Computed properties of H6SeSBr2 (R3m)

H6SeSBr2 was modelled from H3SBr (R3m; itself a constructed crystal) by replacing 50% of the S by Se in an ordered pattern.

Method
VASP relaxed the cell in HSE06+D3, with PBE PAW potentials (H, S, Se, Br), a 520 eV cutoff, Gaussian smearing of 0.02 eV, 25% exact exchange screened at 0.2 1/Å, and energies, forces and stresses corrected to twice the k-points along each axis by r2SCAN's change. A copy was also relaxed with r2SCAN+D3(BJ) (VASP).

Computing times, on virtual CPUs of a shared Intel Xeon server
Method | k-points | One run
HSE06+D3 (VASP) | 3×3×3 | 3.1 min on 1 CPU
r2SCAN+D3(BJ) (VASP) | 5×5×5 | 1.8 min on 1 CPU
r2SCAN+D3(BJ) (VASP, second run) | 5×5×5 | 3 min on 1 CPU
DD-r2SCANH (VASP) | 3×3×3 | 2 min on 1 CPU
RPA@r2SCAN (VASP) | n/a | 29 min on 16 CPUs
HSE06+BSE (VASP) | 6×6×6 | 16 min on 16 CPUs
One run is the wall time to compute the 10-atom cell from scratch, at fixed geometry with those k-points, plus any analysis of its bands, orbitals and charges, which differs between methods. One run of DD-r2SCANH (VASP) leaves out the run for its permittivity. Semilocal runs correct the energies, forces and stresses of HSE06+D3 (VASP) for a coarse k-mesh, and a single run's time leaves them out. The time of a method with +BSE in its name includes its semilocal bands and screening, but not the run whose gap it borrows. The RPA's time for a cell covers about twenty starts of its program, on the primitive cell and several k-meshes, which count as one run.

The formation energy's elemental references include the Br2 molecule and the S8 molecule. HSE06+D3 (VASP): In tests on layered crystals, this functional mostly had a layer's own lattice within 1%, but put the layers 2 to 3% too far apart. The HSE06+D3 k-mesh is coarse, which can put its gap about 0.05 eV off.

Properties
Band gap (eV): HSE06+D3 gives 5.45, r2SCAN+D3(BJ) gives 4.73
Formation energy (eV/atom): r2SCAN+D3(BJ) gives −0.267
Volume per atom (Å³): HSE06+D3 gives 16.49, r2SCAN+D3(BJ) gives 15.52
Bulk modulus (GPa): HSE06+D3 gives 12, r2SCAN+D3(BJ) gives 18

Local-orbital PBEsol+D3 in the program SIESTA disagrees on the formation energy, giving −0.475 eV/atom. LDA in the program GPAW disagrees on the volume per atom, giving 14.30 Å³. Excitons were added by the Bethe-Salpeter equation (HSE06+BSE, in VASP), on PBEsol bands moved rigidly to the gap of HSE06+D3. A supercell's folded zone can make an indirect gap and its exciton count as direct. In tests, such excitons' binding energies lay up to 35% above those of published calculations. The ions are held still. In a polar crystal their screening weakens the real binding, at times severalfold if it is well under 1 eV. The equation's k-mesh and limited bands can put its refractive index 5% off, or 10% near the absorption edge. HSE06's gap is often 1 to 3 eV too narrow in a wide-gap crystal, and about 1 eV in a thin film, which puts the excitons too low by as much, and an index up to 15% too high. In HSE06+BSE, the lowest direct exciton's binding energy is 0.76 eV, the lowest bright exciton's energy is 4.86 eV and the mean refractive index at 589 nm is 2.23. The binding energy counts from the smallest direct gap, and that exciton is bright.

Stability
At 0 K, rev-vdW-DF2 in the program VASP finds no imaginary vibration at the zone centre. The RPA's numerical error is about 5 meV per atom in a crystal with a clear gap and 15 in one without, or at times three times that, so it doesn't resolve smaller differences. In RPA@r2SCAN (VASP), at the HSE06+D3 geometry, this crystal's formation energy from the elements is −0.189 eV/atom, and its energy of mixing from H3SBr and H3SeBr in the R3m structure is 3.3 meV/atom.

Structure
The crystal is trigonal (R3m). Its primitive cell in extended XYZ format, in Å:
10
Lattice="-5.5491 0 0 2.7746 -4.8057 0 2.7746 -1.6019 6.1821" pbc="T T T"
H 1.105 -3.842 3.134
H -1.747 -2.195 6.133
H 0 -1.928 3.134
H 0 -5.221 6.133
H -1.105 -3.842 3.134
H 1.747 -2.195 6.133
Se 0 -3.204 2.319
S -2.775 -1.602 5.423
Br 2.775 -4.806 4.245
Br -2.775 -1.602 0.983